Relaxed point defects in Ba2AuO3 (Cmcm)

Each is one defect in a periodic cell, named by the atoms that it adds and removes. Nearby atoms may have rearranged, and its site needn't be the most stable one. Unless it was free, the lattice is the bulk crystal's, which may come from another functional.

One O vacancy (Au12Ba24O35), relaxed in r2SCAN+rVV10:
71
Lattice="6.5327 8.784 0 0 -17.5681 0 0 0 -11.3913" pbc="T T T"
Ba 1.889 -8.756 -11.371
Ba 1.846 -2.85 -11.387
Ba 4.643 0.029 -11.371
Ba 4.687 5.934 -11.387
Au 0 -17.299 -11.21
O 4.481 -8.552 -11.236
O 2.052 0.232 -11.236
O 0 -10.16 -10.118
O 0 -4.28 -10.136
Au 0 -14.091 -8.678
O 2.032 -14.142 -8.643
Ba 1.894 -11.324 -8.561
Ba 1.889 -5.43 -8.551
O 4.501 -5.358 -8.643
Ba 4.639 -2.54 -8.561
Ba 4.643 3.354 -8.551
O 4.481 -11.108 -8.517
Ba 4.589 -8.385 -8.504
O 2.041 -8.197 -8.514
Au 0 -8.101 -8.512
O 2.052 -2.324 -8.517
Au 0 -2.229 -8.511
Ba 1.943 0.399 -8.504
O 4.492 0.587 -8.514
O 0 -16.026 -6.966
O 0 -10.198 -6.969
O 0 -4.309 -6.946
Ba 1.899 -14.679 -5.668
Au 0 -11.753 -5.721
O 2.034 -11.756 -5.724
Ba 1.893 -8.816 -5.675
O 4.496 -8.791 -5.672
Au 0 -5.877 -5.709
O 2.038 -5.877 -5.709
Ba 4.634 -5.895 -5.668
O 4.499 -2.972 -5.724
Ba 1.882 -2.943 -5.656
Au 0 -0.002 -5.686
O 2.036 -0.007 -5.672
Ba 4.64 -0.032 -5.675
O 4.494 2.907 -5.709
Ba 4.651 5.841 -5.656
O 0 -13.291 -4.456
O 0 -7.435 -4.46
O 0 -1.536 -4.421
Ba 1.899 -12.126 -2.852
O 4.485 -6.451 -2.853
Ba 1.884 -6.28 -2.863
O 2.059 -3.546 -2.858
Ba 4.633 -3.342 -2.852
O 2.047 2.333 -2.853
Ba 4.649 2.504 -2.863
O 4.474 5.238 -2.858
Au 0 -15.327 -2.843
Au 0 -9.478 -2.828
O 2.05 -9.391 -2.832
Ba 4.68 -9.215 -2.764
Au 0 -3.623 -2.835
O 4.482 -0.607 -2.832
Ba 1.852 -0.431 -2.764
O 0 -13.237 -1.271
O 0 -1.626 -1.266
O 0 -7.389 -1.249
Ba 1.947 -14.595 -0.053
Ba 4.586 -5.811 -0.053
Au 0 -11.69 -0.008
O 2.04 -11.683 -0.002
Au 0 -5.824 -0.009
O 2.03 -5.824 -0.005
O 4.492 -2.899 -0.002
O 4.503 2.96 -0.005
